Relaxed structures from a DFT study of Au on N's site in free-standing monolayer h-BN

They can include metastable forms and reference structures, such as a clean host or a free molecule. Learned potentials proposed many of the starting structures, and made any amorphous part.

A slab (AuB81N80, charge +1, net moment 1 μB), relaxed in HSE06:
162
Lattice="22.4557 0 0 -11.2278 19.4472 0 0 0 16" pbc="T T F"
B 9.981 0.001 0.044
B 12.475 0.001 0.045
N 9.98 1.442 0.035
N 12.476 1.442 0.037
B 8.736 2.163 0.048
B 11.228 2.162 0.029
N 8.733 3.602 0.041
N 11.228 3.602 0.022
N 13.723 3.602 0.045
B 9.982 4.323 0.025
B 12.474 4.323 0.027
N 9.981 5.763 0.021
N 12.475 5.763 0.023
B 8.735 6.484 0.032
B 11.228 6.483 0.018
B 13.721 6.484 0.036
N 8.733 7.923 0.029
N 11.228 7.923 0.018
N 13.723 7.923 0.033
B 7.488 8.644 0.044
B 9.981 8.643 0.023
B 12.475 8.643 0.024
B 14.968 8.644 0.048
N 7.486 10.083 0.043
N 9.981 10.083 0.028
N 12.475 10.083 0.029
N 14.97 10.083 0.046
B 8.734 10.802 0.039
B 11.228 10.801 0.034
B 13.722 10.802 0.041
N 0 18.728 0.043
B 7.489 0.001 0.081
B 14.967 0.001 0.085
N 7.485 1.442 0.076
N 14.971 1.442 0.082
B 6.246 2.164 0.116
B 13.72 2.163 0.052
B 16.21 2.164 0.123
N 6.238 3.602 0.107
N 16.218 3.602 0.114
B 7.49 4.324 0.064
B 14.966 4.324 0.07
N 4.991 5.762 0.122
N 7.486 5.762 0.055
N 14.97 5.763 0.06
N 17.465 5.762 0.129
B 3.75 6.488 0.145
B 6.243 6.485 0.078
B 16.213 6.485 0.084
N -3.743 7.923 0.12
N 3.744 7.922 0.115
N 6.239 7.923 0.065
N 16.217 7.923 0.07
B -4.993 8.645 0.087
B -2.498 8.646 0.129
B 0 8.646 0.148
B 2.498 8.646 0.125
B 4.994 8.645 0.082
N -4.991 10.083 0.075
N -2.495 10.083 0.104
N 0 10.082 0.117
N 2.496 10.083 0.102
N 4.991 10.083 0.071
B -6.239 10.803 0.06
B -3.744 10.804 0.085
B -1.248 10.805 0.103
B 1.248 10.805 0.102
B 3.744 10.804 0.082
B 6.239 10.803 0.057
N -6.238 12.244 0.062
N -3.743 12.244 0.076
N -1.248 12.244 0.086
N 1.248 12.244 0.086
N 3.743 12.244 0.074
N 6.239 12.244 0.06
N 8.733 12.244 0.053
N 11.228 12.244 0.052
N 13.723 12.244 0.053
B -7.485 12.961 0.065
B -4.99 12.963 0.07
B -2.495 12.965 0.078
B 0 12.965 0.081
B 2.496 12.965 0.077
B 4.991 12.963 0.069
B 7.485 12.961 0.065
B 9.98 12.959 0.066
B 12.475 12.959 0.066
N -7.486 14.405 0.087
N -4.991 14.406 0.075
N -2.496 14.406 0.07
N 0 14.405 0.069
N 2.496 14.406 0.071
N 4.992 14.406 0.076
N 7.486 14.405 0.088
N 9.981 14.404 0.104
N 12.475 14.404 0.103
B -6.237 15.122 0.092
B -3.742 15.125 0.074
B -1.247 15.126 0.066
B 1.248 15.126 0.066
B 3.742 15.125 0.075
B 6.237 15.122 0.093
B 8.732 15.117 0.119
B 11.228 15.114 0.137
B 13.724 15.116 0.117
N -6.239 16.567 0.118
N -3.744 16.567 0.077
N -1.248 16.567 0.058
N 1.248 16.567 0.058
N 3.744 16.567 0.079
N 6.24 16.567 0.121
B -4.987 17.285 0.103
B -2.494 17.287 0.063
B 0 17.287 0.052
B 2.494 17.287 0.065
B 4.988 17.285 0.106
N -4.992 18.728 0.114
N -2.496 18.728 0.058
N 2.496 18.728 0.061
N 4.992 18.728 0.119
B 4.999 -0.001 0.172
B 17.457 -0.001 0.178
N 4.992 1.441 0.177
N 17.464 1.441 0.184
N 3.745 3.602 0.237
N 18.711 3.602 0.244
B 5 4.327 0.151
B 17.456 4.327 0.158
N -2.496 5.763 0.212
N 2.497 5.763 0.208
B -1.251 6.491 0.215
B 1.252 6.491 0.212
B 18.706 6.488 0.151
N -1.248 7.921 0.162
N 1.248 7.921 0.16
N -8.732 16.564 0.174
N 8.733 16.564 0.176
N 11.228 16.564 0.221
B -7.48 17.279 0.173
B 7.481 17.279 0.176
N -7.485 18.727 0.227
N 7.486 18.727 0.232
B 3.766 2.168 0.263
B 18.69 2.168 0.269
B 2.514 4.338 0.279
B 19.942 4.338 0.284
N 0 5.762 0.266
B 9.976 17.262 0.255
B 12.481 17.262 0.254
B -8.712 19.435 0.35
N 2.504 1.435 0.402
N 19.952 1.435 0.407
N -1.248 3.61 0.42
N 1.248 3.61 0.417
B 0 4.345 0.377
N -9.972 18.722 0.395
N 9.973 18.722 0.397
B 8.713 19.435 0.353
B 1.349 2.217 0.597
B 21.107 2.217 0.599
B 11.228 19.33 0.586
Au 0.002 1.432 2.077

A slab (AuB81N80), relaxed in HSE06:
162
Lattice="22.4557 0 0 -11.2278 19.4472 0 0 0 16" pbc="T T F"
N 17.487 5.739 6.847
B -3.71 6.44 6.838
N -3.725 7.89 6.821
N 16.231 7.912 6.839
B -4.974 8.626 6.82
B -2.484 8.618 6.825
N -4.986 10.073 6.808
N -2.493 10.065 6.813
N 14.976 10.087 6.838
B -6.234 10.806 6.816
B -3.74 10.795 6.805
B -1.249 10.79 6.83
N -3.749 12.241 6.803
N -1.255 12.234 6.823
N -6.245 12.254 6.808
N 13.72 12.261 6.838
B -7.492 12.987 6.819
B -4.997 12.971 6.805
B -2.503 12.96 6.814
B -0.008 12.956 6.846
N -7.505 14.437 6.821
N -5.005 14.416 6.814
N -2.508 14.404 6.825
N 12.466 14.436 6.845
B -6.254 15.148 6.827
B -3.755 15.131 6.832
B -1.259 15.123 6.848
B -8.754 15.175 6.838
B 9.973 0.001 6.947
B 22.339 0.161 6.938
N 12.475 1.439 6.947
N 14.97 1.435 6.919
N 17.466 1.426 6.907
N 19.964 1.401 6.927
B 21.289 1.979 6.938
B 18.725 2.135 6.905
B 13.725 2.158 6.933
B 16.222 2.15 6.905
N -1.17 3.473 6.922
N 13.733 3.599 6.932
N 16.234 3.59 6.89
N 18.743 3.568 6.873
B -2.435 4.237 6.877
B 14.985 4.315 6.903
B 17.491 4.299 6.868
N -2.459 5.697 6.858
N 12.488 5.764 6.945
N 14.986 5.756 6.887
B -1.227 6.442 6.889
B 13.738 6.482 6.908
B 16.238 6.469 6.856
N -1.237 7.89 6.856
N 11.24 7.93 6.95
N 13.735 7.924 6.89
B 0.003 8.622 6.889
B 12.487 8.65 6.91
B 14.983 8.642 6.855
N -0.002 10.066 6.862
N 2.493 10.073 6.93
N 9.989 10.094 6.942
N 12.483 10.093 6.889
B 1.244 10.791 6.887
B 3.74 10.797 6.942
B 8.739 10.813 6.949
B 11.235 10.817 6.905
B 13.728 10.815 6.854
N 1.24 12.234 6.87
N 3.736 12.237 6.919
N 6.236 12.245 6.941
N 8.736 12.254 6.927
N 11.23 12.261 6.884
B 2.487 12.956 6.891
B 4.984 12.958 6.925
B 7.484 12.968 6.928
B 9.982 12.981 6.898
B 12.474 12.988 6.854
N -0.012 14.398 6.851
N 2.483 14.397 6.887
N 4.979 14.398 6.913
N 7.48 14.408 6.914
N 9.979 14.425 6.886
B 1.235 15.119 6.875
B 3.73 15.117 6.902
B 6.226 15.117 6.914
B 8.726 15.134 6.901
B 11.221 15.159 6.865
N -8.771 16.63 6.859
N -6.261 16.591 6.859
N -3.758 16.573 6.866
N -1.261 16.565 6.874
N 1.234 16.56 6.889
N 3.727 16.557 6.905
N 6.22 16.555 6.911
N 8.721 16.574 6.904
N 11.214 16.609 6.871
B -7.51 17.324 6.892
B -5.007 17.3 6.893
B -2.508 17.289 6.891
B -0.012 17.284 6.895
B 2.481 17.28 6.904
B 4.973 17.277 6.911
B 7.464 17.273 6.91
B 9.964 17.31 6.903
B -10.023 17.381 6.877
N -2.505 18.73 6.936
N -0.009 18.725 6.924
N 2.483 18.721 6.917
N 4.971 18.717 6.913
N 7.452 18.708 6.912
N 9.948 18.75 6.926
N -10.053 18.858 6.923
B 1.239 19.445 6.93
B 3.73 19.441 6.917
B 6.216 19.435 6.912
B 8.687 19.421 6.917
B 4.976 0.016 7.021
B 7.477 0.006 6.973
N 7.487 1.447 7.021
N 9.981 1.442 6.979
B 8.737 2.165 7.01
B 11.23 2.162 6.969
N 8.743 3.607 7.027
N 11.237 3.604 6.978
B 9.991 4.326 7.001
B 12.486 4.322 6.953
N 0.016 5.719 6.983
N 9.993 5.768 6.997
B 1.254 6.462 7.017
B 8.746 6.49 7.014
B 11.241 6.488 6.965
N 1.251 7.904 6.955
N 3.749 7.922 7.017
N 6.247 7.929 7.026
N 8.744 7.931 6.996
B 2.496 8.632 6.968
B 4.996 8.644 7.007
B 7.495 8.65 7
B 9.991 8.652 6.964
N 4.992 10.083 6.974
N 7.492 10.09 6.975
B 6.24 10.805 6.965
N -5.005 18.739 6.96
N -7.515 18.763 6.986
B 2.465 0.047 7.091
N 4.995 1.453 7.097
B 6.245 2.17 7.075
N 6.251 3.61 7.106
B 0.025 4.272 7.089
B 7.498 4.329 7.061
N 2.509 5.759 7.094
N 5.004 5.77 7.106
N 7.498 5.77 7.05
B 3.754 6.484 7.073
B 6.251 6.49 7.061
B 3.761 2.176 7.228
N 3.764 3.614 7.246
B 2.518 4.33 7.226
B 5.008 4.332 7.154
N 2.513 1.459 7.357
N 1.273 3.608 7.354
B 1.368 2.231 7.733
Au 0.118 1.511 9.197

A slab (AuB81N80), relaxed in HSE06:
162
Lattice="22.4557 0 0 -11.2278 19.4472 0 0 0 16" pbc="T T F"
N 6.242 16.569 0.046
B 4.993 17.288 0.048
N 4.995 18.729 0.045
B 2.495 0 0.099
B 4.985 0.001 0.06
B 7.481 0.001 0.06
B 9.979 0.001 0.065
B 12.477 0.001 0.062
B 14.974 0.001 0.051
B 17.471 0.001 0.05
B 19.961 0 0.094
N 2.457 1.431 0.127
N 4.971 1.44 0.066
N 7.476 1.441 0.062
N 9.978 1.441 0.067
N 12.478 1.441 0.063
N 14.98 1.441 0.053
N 17.485 1.44 0.056
N 19.999 1.431 0.122
B 3.715 2.155 0.094
B 6.224 2.158 0.066
B 8.727 2.16 0.067
B 11.228 2.16 0.067
B 13.729 2.16 0.06
B 16.232 2.158 0.056
B 18.741 2.155 0.086
N -1.22 3.572 0.122
N 1.22 3.572 0.125
N 3.727 3.592 0.095
N 6.228 3.598 0.072
N 8.728 3.6 0.071
N 11.228 3.601 0.071
N 13.728 3.6 0.064
N 16.228 3.598 0.063
N 18.729 3.592 0.087
B -2.476 4.299 0.088
B 0 4.321 0.098
B 2.476 4.3 0.093
B 4.978 4.315 0.079
B 7.479 4.319 0.073
B 9.978 4.32 0.074
B 12.478 4.32 0.07
B 14.977 4.319 0.065
B 17.478 4.315 0.071
N -2.484 5.745 0.061
N 2.485 5.745 0.065
N 0 5.757 0.06
N 4.983 5.755 0.073
N 7.481 5.759 0.076
N 9.979 5.761 0.078
N 12.477 5.761 0.076
N 14.975 5.759 0.07
N 17.473 5.755 0.066
B -3.733 6.471 0.061
B -1.245 6.477 0.057
B 1.246 6.477 0.059
B 3.734 6.471 0.066
B 6.232 6.478 0.074
B 8.73 6.481 0.079
B 11.228 6.482 0.079
B 13.726 6.481 0.075
B 16.224 6.478 0.068
N -3.738 7.915 0.06
N -1.247 7.918 0.053
N 1.247 7.918 0.054
N 3.739 7.915 0.063
N 6.235 7.919 0.073
N 8.731 7.922 0.08
N 11.228 7.923 0.082
N 13.725 7.922 0.078
N 16.221 7.919 0.07
B -4.986 8.638 0.067
B -2.494 8.639 0.059
B 0 8.639 0.055
B 2.494 8.639 0.06
B 4.987 8.638 0.069
B 7.483 8.642 0.077
B 9.98 8.644 0.082
B 12.476 8.644 0.081
B 14.973 8.642 0.075
N -4.989 10.081 0.07
N -2.495 10.081 0.063
N 0 10.081 0.06
N 2.495 10.081 0.064
N 4.99 10.081 0.07
N 7.485 10.084 0.076
N 9.98 10.086 0.08
N 12.476 10.086 0.081
N 14.971 10.084 0.077
B -6.237 10.804 0.074
B -3.742 10.802 0.068
B -1.247 10.802 0.063
B 1.248 10.802 0.063
B 3.743 10.802 0.067
B 6.237 10.804 0.071
B 8.733 10.807 0.076
B 11.228 10.807 0.079
B 13.723 10.807 0.078
N -6.24 12.246 0.072
N -3.744 12.244 0.07
N -1.248 12.243 0.066
N 1.248 12.243 0.065
N 3.744 12.244 0.067
N 6.24 12.246 0.067
N 8.734 12.249 0.071
N 11.228 12.25 0.075
N 13.721 12.249 0.074
B -7.487 12.97 0.071
B -4.991 12.966 0.07
B -2.496 12.964 0.068
B 0 12.964 0.065
B 2.496 12.964 0.066
B 4.991 12.966 0.065
B 7.488 12.97 0.065
B 9.981 12.972 0.071
B 12.475 12.972 0.073
N -7.49 14.413 0.064
N -4.993 14.407 0.066
N -2.496 14.405 0.067
N 0 14.405 0.065
N 2.496 14.405 0.064
N 4.993 14.407 0.059
N 7.49 14.413 0.057
N 9.983 14.416 0.068
N 12.473 14.416 0.071
B -8.738 15.139 0.065
B -6.24 15.129 0.062
B -3.744 15.126 0.065
B -1.248 15.126 0.066
B 1.248 15.126 0.065
B 3.744 15.126 0.059
B 6.24 15.129 0.054
B 8.738 15.139 0.06
B 11.228 15.14 0.075
N -8.742 16.584 0.064
N -6.241 16.569 0.056
N -3.745 16.567 0.062
N -1.248 16.567 0.066
N 1.248 16.567 0.064
N 3.745 16.567 0.054
N 8.742 16.584 0.058
N 11.228 16.585 0.089
B -9.99 17.314 0.089
B -7.489 17.291 0.06
B -4.993 17.288 0.058
B -2.497 17.287 0.064
B 0 17.287 0.066
B 2.497 17.287 0.058
B 7.489 17.291 0.051
B 9.99 17.314 0.086
N -7.489 18.729 0.063
N -4.994 18.729 0.056
N -2.497 18.728 0.063
N 0 18.728 0.065
N 2.498 18.728 0.056
N 7.489 18.729 0.054
N -9.992 18.766 0.121
N 9.992 18.765 0.119
B 0 0.07 0.244
B -1.189 2.126 0.25
B 1.19 2.127 0.255
Au -0.001 1.443 2.047

A slab (AuB81N80, charge +1, net moment 1 μB), relaxed in HSE06:
162
Lattice="22.4557 0 0 -11.2278 19.4472 0 0 0 16" pbc="T T F"
B 9.983 0.002 7.027
B 12.476 0.002 7.016
B 14.969 0.002 7.041
N 9.982 1.442 7.016
N 12.477 1.442 7.005
N 14.972 1.442 7.035
B 8.738 2.164 7.029
B 11.229 2.163 7.001
B 13.721 2.164 7.01
N 8.734 3.603 7.015
N 11.229 3.603 6.988
N 13.724 3.603 6.999
B 7.492 4.325 7.035
B 9.983 4.324 6.991
B 12.476 4.324 6.984
B 14.967 4.325 7.016
N 7.487 5.763 7.016
N 9.982 5.763 6.979
N 12.477 5.763 6.974
N 14.972 5.763 7.004
B 6.244 6.486 7.035
B 8.737 6.484 6.989
B 11.229 6.484 6.971
B 13.722 6.485 6.982
B 16.215 6.486 7.024
N 6.24 7.923 7.015
N 8.735 7.924 6.979
N 11.229 7.924 6.966
N 13.724 7.924 6.977
N 16.219 7.923 7.011
B -4.992 8.646 7.029
B 4.995 8.646 7.03
B 7.489 8.644 6.991
B 9.983 8.643 6.97
B 12.476 8.643 6.971
B 14.97 8.644 6.992
N -4.989 10.084 7.023
N 2.497 10.083 7.049
N 4.993 10.084 7.016
N 7.487 10.084 6.987
N 9.982 10.084 6.974
N 12.477 10.084 6.977
N 14.972 10.084 6.995
B -6.237 10.804 7.011
B -3.742 10.805 7.036
B 3.746 10.805 7.028
B 6.241 10.804 7.001
B 8.735 10.803 6.984
B 11.23 10.802 6.982
B 13.724 10.803 6.992
N -6.237 12.245 7.022
N -3.742 12.245 7.036
N -1.246 12.244 7.044
N 1.25 12.244 7.039
N 3.745 12.245 7.022
N 6.24 12.245 7.004
N 8.735 12.245 6.998
N 11.23 12.245 7.003
N 13.724 12.245 7.011
B -7.484 12.962 7.029
B -4.989 12.964 7.035
B -2.494 12.965 7.041
B 0.002 12.966 7.04
B 2.497 12.965 7.029
B 4.992 12.964 7.016
B 7.487 12.962 7.01
B 9.982 12.96 7.015
B 12.477 12.96 7.023
N -2.494 14.406 7.044
N 0.002 14.406 7.036
N 2.498 14.406 7.028
N 4.993 14.406 7.024
N 7.488 14.406 7.034
B -1.246 15.126 7.04
B 1.249 15.126 7.03
B 3.744 15.125 7.028
B 6.238 15.123 7.041
N -1.246 16.568 7.039
N 1.25 16.568 7.027
N 3.746 16.568 7.035
B 0.002 17.288 7.029
B 2.496 17.287 7.028
N -2.494 18.729 7.048
N 0.002 18.729 7.021
N 2.498 18.729 7.025
B 7.491 0.002 7.071
B 17.458 0 7.125
N 7.487 1.442 7.063
N 17.466 1.442 7.127
B 6.248 2.165 7.099
B 16.211 2.165 7.069
N 6.24 3.603 7.082
N 16.219 3.603 7.057
B 5.002 4.328 7.12
B 17.457 4.328 7.097
N 4.993 5.763 7.083
N 17.466 5.763 7.067
B -3.748 6.489 7.089
B 3.751 6.489 7.1
N -3.742 7.923 7.06
N -1.246 7.922 7.105
N 1.25 7.922 7.107
N 3.745 7.923 7.064
B -2.496 8.647 7.071
B 0.002 8.647 7.093
B 2.5 8.647 7.073
N -2.494 10.083 7.051
N 0.002 10.083 7.065
B -1.246 10.806 7.054
B 1.25 10.806 7.051
N -7.484 14.405 7.059
N -4.99 14.406 7.051
N 9.983 14.405 7.056
N 12.477 14.405 7.066
B -8.73 15.117 7.088
B -6.235 15.123 7.07
B -3.74 15.125 7.053
B 8.733 15.117 7.068
B 11.23 15.115 7.096
N -8.731 16.565 7.15
N -6.238 16.567 7.104
N -3.742 16.568 7.064
N 6.241 16.568 7.069
N 8.734 16.565 7.127
B -4.986 17.286 7.092
B -2.492 17.287 7.05
B 4.989 17.286 7.058
B 7.482 17.28 7.124
N -4.99 18.729 7.106
N 4.993 18.729 7.07
B 5.001 0 7.16
N 4.993 1.442 7.161
B 3.767 2.169 7.239
B 18.692 2.169 7.211
N 3.746 3.603 7.206
N 18.713 3.603 7.183
B 2.515 4.338 7.239
B 19.944 4.338 7.224
N -2.495 5.764 7.151
N 0.002 5.763 7.212
N 2.498 5.764 7.162
B -1.25 6.491 7.156
B 1.253 6.491 7.161
N 11.229 16.565 7.182
B -7.479 17.28 7.155
B 9.977 17.263 7.21
B 12.482 17.263 7.223
N -7.484 18.728 7.211
N 7.487 18.728 7.178
B 0.001 4.346 7.326
B -8.711 19.436 7.325
B 8.714 19.436 7.302
N 2.505 1.437 7.374
N 19.954 1.436 7.351
N -1.247 3.611 7.364
N 1.249 3.611 7.375
N -9.971 18.723 7.364
N 9.974 18.723 7.351
B 21.108 2.219 7.546
B 11.228 19.331 7.546
B 1.349 2.219 7.56
Au -0.006 1.436 9.034

A slab (AuB81N80, charge -1, net moment 1 μB), relaxed in HSE06:
162
Lattice="22.4557 0 0 -11.2278 19.4472 0 0 0 16" pbc="T T F"
B 0.13 0.237 6.816
N 7.484 1.433 6.844
N 9.981 1.438 6.842
B 1.109 1.93 6.809
B 6.223 2.146 6.846
B 8.727 2.155 6.838
N 1.155 3.461 6.788
N 3.705 3.562 6.789
N 6.217 3.587 6.81
N 8.721 3.598 6.83
B 2.412 4.216 6.778
B 4.949 4.289 6.785
B 7.463 4.31 6.811
N 2.453 5.69 6.774
N 4.964 5.735 6.763
N 7.467 5.754 6.796
N 9.967 5.763 6.848
B 1.223 6.433 6.824
B 3.701 6.43 6.764
B 6.211 6.464 6.775
B 8.715 6.479 6.817
N 1.237 7.889 6.808
N 3.723 7.887 6.763
N 6.223 7.91 6.769
N 8.72 7.924 6.809
B 2.481 8.614 6.78
B 4.97 8.621 6.763
B 7.47 8.641 6.785
B 9.968 8.65 6.832
N 0.002 10.066 6.832
N 2.494 10.064 6.779
N 4.985 10.072 6.762
N 7.48 10.087 6.777
N 9.974 10.094 6.818
B 1.25 10.788 6.8
B 3.74 10.793 6.768
B 6.233 10.807 6.766
B 8.728 10.819 6.791
B 11.222 10.821 6.838
N -1.238 12.233 6.833
N 1.256 12.234 6.793
N 3.75 12.24 6.767
N 6.246 12.255 6.761
N 8.736 12.264 6.778
N 11.226 12.264 6.821
B -2.485 12.955 6.845
B 0.01 12.955 6.809
B 2.504 12.96 6.779
B 4.998 12.972 6.764
B 7.494 12.993 6.765
B 9.983 12.998 6.791
B 12.474 12.99 6.843
N -2.481 14.396 6.833
N 0.014 14.398 6.803
N 2.509 14.403 6.782
N 5.006 14.416 6.768
N 7.507 14.44 6.761
N 9.991 14.442 6.777
N 12.478 14.431 6.84
B -1.234 15.118 6.818
B 1.261 15.122 6.796
B 3.758 15.132 6.784
B 6.257 15.152 6.771
B 8.758 15.188 6.768
B 11.236 15.177 6.806
N -1.232 16.559 6.818
N 1.262 16.564 6.807
N 3.76 16.573 6.807
N 6.262 16.593 6.793
N 8.774 16.639 6.774
N 11.243 16.619 6.805
B -2.481 17.279 6.836
B 0.014 17.283 6.818
B 2.511 17.289 6.823
B 5.011 17.302 6.83
B 7.516 17.332 6.814
B 10.03 17.411 6.784
N -2.481 18.72 6.839
N 0.012 18.725 6.831
N 10.056 18.876 6.789
B -1.238 19.444 6.836
B 12.486 0.001 6.856
B 14.985 0.006 6.903
N 2.481 1.397 6.923
N 4.984 1.423 6.885
N 12.477 1.442 6.882
B 3.707 2.125 6.878
B 11.227 2.16 6.867
B 13.725 2.164 6.933
N 11.22 3.603 6.877
B 9.968 4.32 6.851
B 12.468 4.324 6.92
N -0.017 5.716 6.919
N 12.465 5.767 6.922
B 11.216 6.486 6.88
N -1.25 7.902 6.919
N 11.217 7.929 6.869
N 13.713 7.93 6.937
B -2.493 8.628 6.934
B -0.003 8.617 6.853
B 14.964 8.649 6.948
B 12.466 8.652 6.894
N -4.99 10.082 6.924
N -2.492 10.072 6.893
N 12.468 10.095 6.873
N 14.965 10.09 6.916
B -6.238 10.805 6.909
B -3.738 10.795 6.896
B -1.242 10.789 6.853
B 13.718 10.816 6.886
N -6.235 12.245 6.885
N -3.735 12.236 6.869
N 13.721 12.257 6.869
B -7.483 12.973 6.877
B -4.982 12.959 6.873
N -7.479 14.41 6.877
N -4.977 14.397 6.865
B -8.727 15.147 6.875
B -6.225 15.121 6.881
B -3.729 15.117 6.85
N -8.721 16.58 6.906
N -6.216 16.554 6.896
N -3.724 16.556 6.852
B -9.967 17.336 6.894
B -7.465 17.279 6.921
B -4.974 17.277 6.88
N -7.447 18.705 6.945
N -4.968 18.715 6.883
N 2.507 18.73 6.856
N 5.007 18.74 6.894
N -9.949 18.762 6.932
N 7.516 18.765 6.907
B -6.22 19.434 6.909
B -3.732 19.439 6.856
B 17.49 0.017 6.96
B 20.006 0.055 7.004
N 14.973 1.446 6.954
B 16.223 2.166 7.033
N 13.716 3.605 6.959
B -0.025 4.254 7.01
B 14.965 4.325 7.019
N 14.96 5.768 7.013
B -1.25 6.452 6.977
B 13.714 6.488 6.959
B 16.212 6.485 7.032
N -3.746 7.918 6.983
N 16.211 7.927 6.986
B 17.464 8.64 6.967
B -8.691 19.424 6.952
N 17.47 1.453 7.057
N 16.209 3.607 7.079
B 17.461 4.324 7.142
N -2.504 5.752 7.069
N 17.456 5.766 7.089
B 18.711 6.475 7.05
B 18.72 2.167 7.206
N 18.699 3.609 7.242
B 19.959 4.311 7.211
N 19.961 1.456 7.309
N -1.261 3.592 7.313
B 21.165 2.184 7.695
Au -0.095 1.49 9.239

A slab (AuB81N80, charge -1, net moment 1 μB), relaxed in HSE06:
162
Lattice="22.4557 0 0 -11.2278 19.4472 0 0 0 16" pbc="T T F"
N 17.493 5.733 6.749
B -3.699 6.429 6.737
N -3.721 7.886 6.716
N 16.234 7.91 6.723
B -4.969 8.621 6.708
B -2.479 8.613 6.745
B 14.986 8.64 6.741
N -4.985 10.072 6.695
N -2.492 10.064 6.742
N 14.975 10.087 6.719
B -6.233 10.807 6.7
B -3.739 10.793 6.716
B 13.728 10.819 6.75
N -3.749 12.241 6.723
N -6.245 12.255 6.696
N 13.719 12.265 6.735
B -7.494 12.994 6.712
B -4.997 12.973 6.713
N -7.507 14.442 6.717
N -5.006 14.418 6.731
B -8.758 15.19 6.745
B -6.256 15.154 6.736
B -0.131 0.238 6.849
B -1.109 1.929 6.839
N -1.155 3.458 6.802
N 18.752 3.561 6.817
B -2.411 4.214 6.786
B 17.507 4.288 6.807
N -2.451 5.689 6.759
N 14.989 5.753 6.802
B -1.221 6.431 6.815
B 13.741 6.479 6.823
B 16.245 6.463 6.756
N -1.235 7.888 6.793
N 13.735 7.923 6.79
B 12.487 8.65 6.827
N 12.482 10.095 6.802
B -1.248 10.788 6.796
B 11.234 10.822 6.849
N -1.255 12.234 6.803
N 11.229 12.265 6.834
B -2.503 12.96 6.77
B 12.472 12.999 6.778
N -2.508 14.404 6.792
N 12.464 14.443 6.77
B -3.757 15.133 6.778
B -1.261 15.122 6.848
B 11.219 15.178 6.835
N -8.775 16.64 6.761
N -6.262 16.594 6.775
N -3.759 16.574 6.822
N 11.212 16.62 6.84
B -7.516 17.334 6.803
B -5.011 17.303 6.835
B -10.032 17.413 6.794
N -10.058 18.878 6.803
B 9.97 0.001 6.945
B 16.234 2.146 6.935
B 18.75 2.126 6.941
B 13.73 2.156 6.936
N 13.735 3.598 6.899
N 16.24 3.587 6.861
B 12.489 4.32 6.911
B 14.993 4.31 6.853
N 0.018 5.714 6.927
N 12.489 5.763 6.882
B 11.241 6.486 6.919
N 11.239 7.93 6.892
B 0.004 8.617 6.863
B 9.99 8.653 6.935
N -0.002 10.066 6.851
N 9.988 10.095 6.913
B 1.242 10.789 6.909
N 1.239 12.233 6.908
N 8.736 12.258 6.947
B -0.009 12.955 6.863
B 9.982 12.991 6.894
N -0.013 14.398 6.878
N 9.979 14.432 6.901
B 1.234 15.118 6.931
N -1.262 16.564 6.878
N 1.233 16.559 6.946
B -2.51 17.29 6.873
B -0.013 17.283 6.922
N -5.007 18.74 6.917
N -2.507 18.73 6.92
N -0.011 18.725 6.941
N -7.517 18.766 6.91
B 4.965 0.018 6.978
B 7.471 0.006 6.952
B 2.449 0.056 7.013
N 7.483 1.446 7.014
N 9.979 1.442 6.971
N 12.475 1.439 6.951
N 14.973 1.434 6.957
N 17.473 1.425 6.983
N 19.977 1.397 6.984
B 8.731 2.164 7.008
B 11.23 2.161 6.959
N 8.74 3.606 7.033
N 11.236 3.603 6.954
B 0.026 4.252 7.022
B 9.988 4.325 6.991
N 9.992 5.768 6.982
B 1.25 6.452 7.005
B 8.742 6.488 7.024
N 1.25 7.902 6.952
N 8.743 7.931 7
B 2.493 8.628 6.994
B 7.492 8.649 7.025
N 2.492 10.072 6.966
N 4.991 10.082 7.024
N 7.491 10.091 7.001
B 3.738 10.795 6.995
B 6.239 10.806 7.012
B 8.738 10.817 6.955
N 3.735 12.237 6.988
N 6.236 12.246 7.006
B 2.485 12.955 6.955
B 4.983 12.96 7.006
B 7.485 12.974 6.987
N 2.481 14.396 6.965
N 4.978 14.397 7.017
N 7.48 14.411 7.002
B 3.73 15.117 7.002
B 6.227 15.121 7.028
B 8.729 15.148 6.973
N 3.725 16.556 7.014
N 8.723 16.582 7.011
B 2.481 17.28 6.983
B 4.975 17.278 7.04
B 9.969 17.337 6.963
N 2.482 18.721 6.981
N 4.97 18.716 7.034
N 9.951 18.764 6.999
B 1.239 19.444 6.959
B 3.733 19.44 6.994
B 6.222 19.436 7.037
B 8.694 19.425 7.038
N 4.985 1.452 7.089
B 6.232 2.166 7.084
N 6.246 3.607 7.139
B 7.491 4.325 7.089
N 2.503 5.752 7.114
N 7.496 5.768 7.085
B 3.744 6.474 7.112
B 6.244 6.485 7.106
N 3.746 7.918 7.055
N 6.245 7.927 7.068
B 4.992 8.64 7.052
N 6.218 16.555 7.052
B 7.467 17.28 7.053
N 7.449 18.707 7.069
B 3.734 2.166 7.235
B 2.496 4.31 7.247
B 4.994 4.323 7.199
N 5 5.766 7.156
N 2.493 1.455 7.324
N 1.259 3.59 7.333
N 3.755 3.608 7.285
B 1.288 2.181 7.719
Au 0.14 1.51 9.305
